Relaxed structures: LaCo2Ga5

Films of LaCo2Ga5 with (100) faces were cut to different thicknesses. Each has the bulk's composition, and bare surfaces. Indices refer to the conventional cell of the ordered crystal (Immm). The in-plane lattice was held at the bulk's, and all atoms relaxed.

The (100) surface of LaCo2Ga5 (Immm), 4.0 Å film, relaxed in r2SCAN:
16
Lattice="9.8182 0 0 0 6.8304 0 0 0 14.9847" pbc="T T F"
Ga 1.417 1.957 6.428
Ga 8.401 1.957 6.428
Ga 1.417 4.873 6.428
Ga 8.401 4.873 6.428
Ga 4.909 0 6.515
La 4.909 3.415 6.616
Co 2.585 0 6.94
Co 7.233 0 6.94
Co 2.324 3.415 8.044
Co 7.494 3.415 8.044
La 0 0 8.368
Ga 0 3.415 8.47
Ga 3.492 1.458 8.556
Ga 6.326 1.458 8.556
Ga 3.492 5.373 8.556
Ga 6.326 5.373 8.556

The (100) surface of LaCo2Ga5 (Immm), 4.0 Å film, relaxed in PBEsol:
16
Lattice="9.6982 0 0 0 6.8304 0 0 0 14.9847" pbc="T T F"
Ga 1.4 1.968 6.403
Ga 8.298 1.968 6.403
Ga 1.4 4.862 6.403
Ga 8.298 4.862 6.403
Ga 4.849 0 6.512
La 4.849 3.415 6.666
Co 2.537 0 6.949
Co 7.161 0 6.949
Co 2.312 3.415 8.036
Co 7.386 3.415 8.036
La 0 0 8.319
Ga 0 3.415 8.473
Ga 3.449 1.447 8.581
Ga 6.25 1.447 8.581
Ga 3.449 5.384 8.581
Ga 6.25 5.384 8.581

The (100) surface of LaCo2Ga5 (Immm), 4.0 Å film, relaxed in r2SCAN+rVV10:
16
Lattice="9.7553 0 0 0 6.8175 0 0 0 14.9847" pbc="T T F"
Ga 1.404 1.959 6.421
Ga 8.351 1.959 6.421
Ga 1.404 4.859 6.421
Ga 8.351 4.859 6.421
Ga 4.878 0 6.504
La 4.878 3.409 6.608
Co 2.563 0 6.94
Co 7.192 0 6.94
Co 2.315 3.409 8.045
Co 7.441 3.409 8.045
La 0 0 8.377
Ga 0 3.409 8.481
Ga 3.473 1.45 8.564
Ga 6.282 1.45 8.564
Ga 3.473 5.368 8.564
Ga 6.282 5.368 8.564

The (100) surface of LaCo2Ga5 (Immm), 6.0 Å film, relaxed in r2SCAN:
24
Lattice="9.8182 0 0 0 6.8304 0 0 0 16.9694" pbc="T T F"
Ga 4.909 0 6.288
Ga 1.561 2.078 6.528
Ga 8.257 2.078 6.528
Ga 1.561 4.753 6.528
Ga 8.257 4.753 6.528
La 4.909 3.415 6.564
Co 2.654 0 6.672
Co 7.164 0 6.672
La 0 0 8.485
Ga 3.475 1.332 8.485
Ga 6.343 1.332 8.485
Ga 0 3.415 8.485
Co 2.344 3.415 8.485
Co 7.474 3.415 8.485
Ga 3.475 5.498 8.485
Ga 6.343 5.498 8.485
Co 2.654 0 10.298
Co 7.164 0 10.298
Ga 1.561 2.078 10.441
Ga 8.257 2.078 10.441
La 4.909 3.415 10.406
Ga 1.561 4.753 10.441
Ga 8.257 4.753 10.441
Ga 4.909 0 10.681

The (100) surface of LaCo2Ga5 (Immm), 6.0 Å film, relaxed in PBEsol:
24
Lattice="9.6982 0 0 0 6.8304 0 0 0 16.9694" pbc="T T F"
Ga 4.849 0 6.351
Ga 1.523 2.07 6.546
Ga 8.175 2.07 6.546
Ga 1.523 4.76 6.546
Ga 8.175 4.76 6.546
La 4.849 3.415 6.562
Co 2.585 0 6.828
Co 7.113 0 6.828
La 0 0 8.485
Ga 3.504 1.395 8.485
Ga 6.194 1.395 8.485
Ga 0 3.415 8.485
Co 2.323 3.415 8.485
Co 7.375 3.415 8.485
Ga 3.504 5.435 8.485
Ga 6.194 5.435 8.485
Co 2.585 0 10.142
Co 7.113 0 10.142
Ga 1.523 2.07 10.423
Ga 8.175 2.07 10.423
La 4.849 3.415 10.407
Ga 1.523 4.76 10.423
Ga 8.175 4.76 10.423
Ga 4.849 0 10.619

The (100) surface of LaCo2Ga5 (Immm), 6.0 Å film, relaxed in r2SCAN+rVV10:
24
Lattice="9.7553 0 0 0 6.8175 0 0 0 16.9694" pbc="T T F"
Ga 4.878 0 6.294
Ga 1.538 2.078 6.524
Ga 8.218 2.078 6.524
Ga 1.538 4.74 6.524
Ga 8.218 4.74 6.524
La 4.878 3.409 6.562
Co 2.626 0 6.676
Co 7.129 0 6.676
La 0 0 8.485
Ga 3.448 1.33 8.485
Ga 6.307 1.33 8.485
Ga 0 3.409 8.485
Co 2.336 3.409 8.485
Co 7.419 3.409 8.485
Ga 3.448 5.488 8.485
Ga 6.307 5.488 8.485
Co 2.626 0 10.293
Co 7.129 0 10.293
Ga 1.538 2.078 10.446
Ga 8.218 2.078 10.446
La 4.878 3.409 10.407
Ga 1.538 4.74 10.446
Ga 8.218 4.74 10.446
Ga 4.878 0 10.675

The (100) surface of LaCo2Ga5 (Immm), 7.9 Å film, relaxed in r2SCAN:
32
Lattice="9.8182 0 0 0 6.8304 0 0 0 18.9542" pbc="T T F"
Ga 4.909 0 6.29
Ga 1.691 2.112 6.452
Ga 8.127 2.112 6.452
Ga 1.691 4.719 6.452
Ga 8.127 4.719 6.452
Co 2.671 0 6.644
Co 7.147 0 6.644
La 4.909 3.415 6.575
La 0 0 8.321
Ga 0 3.415 8.294
Ga 3.425 1.339 8.509
Ga 6.393 1.339 8.509
Ga 3.425 5.491 8.509
Ga 6.393 5.491 8.509
Co 2.29 3.415 8.574
Co 7.528 3.415 8.574
Co 2.619 0 10.381
Co 7.199 0 10.381
Ga 1.484 2.076 10.446
Ga 8.334 2.076 10.446
Ga 1.484 4.754 10.446
Ga 8.334 4.754 10.446
La 4.909 3.415 10.633
Ga 4.909 0 10.66
Co 2.238 3.415 12.311
Co 7.58 3.415 12.311
La 0 0 12.379
Ga 3.218 1.304 12.502
Ga 6.6 1.304 12.502
Ga 3.218 5.527 12.502
Ga 6.6 5.527 12.502
Ga 0 3.415 12.664

The (100) surface of LaCo2Ga5 (Immm), 7.9 Å film, relaxed in PBEsol:
32
Lattice="9.6982 0 0 0 6.8304 0 0 0 18.9542" pbc="T T F"
Ga 4.849 0 6.325
Ga 1.572 2.097 6.477
Ga 8.127 2.097 6.477
Ga 1.572 4.734 6.477
Ga 8.127 4.734 6.477
La 4.849 3.415 6.639
Co 2.597 0 6.683
Co 7.101 0 6.683
La 0 0 8.361
Ga 0 3.415 8.378
Ga 3.392 1.333 8.519
Ga 6.306 1.333 8.519
Ga 3.392 5.497 8.519
Ga 6.306 5.497 8.519
Co 2.294 3.415 8.551
Co 7.404 3.415 8.551
Co 2.555 0 10.404
Co 7.143 0 10.404
Ga 1.457 2.082 10.435
Ga 8.241 2.082 10.435
Ga 1.457 4.748 10.435
Ga 8.241 4.748 10.435
Ga 4.849 0 10.576
La 4.849 3.415 10.593
La 0 0 12.315
Co 2.252 3.415 12.271
Co 7.446 3.415 12.271
Ga 3.277 1.319 12.477
Ga 6.421 1.319 12.477
Ga 3.277 5.512 12.477
Ga 6.421 5.512 12.477
Ga 0 3.415 12.629

The (100) surface of LaCo2Ga5 (Immm), 7.9 Å film, relaxed in r2SCAN+rVV10:
32
Lattice="9.7553 0 0 0 6.8175 0 0 0 18.9542" pbc="T T F"
Ga 4.878 0 6.297
Ga 1.631 2.104 6.466
Ga 8.124 2.104 6.466
Ga 1.631 4.713 6.466
Ga 8.124 4.713 6.466
Co 2.639 0 6.642
Co 7.116 0 6.642
La 4.878 3.409 6.574
Ga 0 3.409 8.337
La 0 0 8.352
Ga 3.399 1.333 8.501
Ga 6.357 1.333 8.501
Ga 3.399 5.485 8.501
Ga 6.357 5.485 8.501
Co 2.287 3.409 8.577
Co 7.468 3.409 8.577
Co 2.591 0 10.377
Co 7.165 0 10.377
Ga 1.479 2.076 10.454
Ga 8.276 2.076 10.454
Ga 1.479 4.742 10.454
Ga 8.276 4.742 10.454
Ga 4.878 0 10.617
La 4.878 3.409 10.602
Co 2.239 3.409 12.312
Co 7.517 3.409 12.312
La 0 0 12.381
Ga 3.246 1.305 12.488
Ga 6.509 1.305 12.488
Ga 3.246 5.513 12.488
Ga 6.509 5.513 12.488
Ga 0 3.409 12.657

The (100) surface of LaCo2Ga5 (Immm), 9.9 Å film, relaxed in r2SCAN+rVV10:
40
Lattice="9.7553 0 0 0 6.8175 0 0 0 20.9389" pbc="T T F"
Ga 4.878 0 6.31
Ga 1.658 2.13 6.493
Ga 8.097 2.13 6.493
Ga 1.658 4.687 6.493
Ga 8.097 4.687 6.493
Co 2.637 0 6.598
Co 7.118 0 6.598
La 4.878 3.409 6.574
La 0 0 8.331
Ga 0 3.409 8.309
Ga 3.336 1.315 8.48
Ga 6.42 1.315 8.48
Ga 3.336 5.503 8.48
Ga 6.42 5.503 8.48
Co 2.286 3.409 8.725
Co 7.47 3.409 8.725
Co 2.611 0 10.469
Ga 4.878 0 10.469
Co 7.144 0 10.469
Ga 1.407 2.009 10.469
Ga 8.349 2.009 10.469
La 4.878 3.409 10.469
Ga 1.407 4.809 10.469
Ga 8.349 4.809 10.469
Co 2.286 3.409 12.214
Co 7.47 3.409 12.214
Ga 3.336 1.315 12.459
Ga 6.42 1.315 12.459
Ga 3.336 5.503 12.459
Ga 6.42 5.503 12.459
La 0 0 12.608
Ga 0 3.409 12.63
Co 2.637 0 14.34
Co 7.118 0 14.34
Ga 1.658 2.13 14.446
Ga 8.097 2.13 14.446
La 4.878 3.409 14.365
Ga 1.658 4.687 14.446
Ga 8.097 4.687 14.446
Ga 4.878 0 14.629
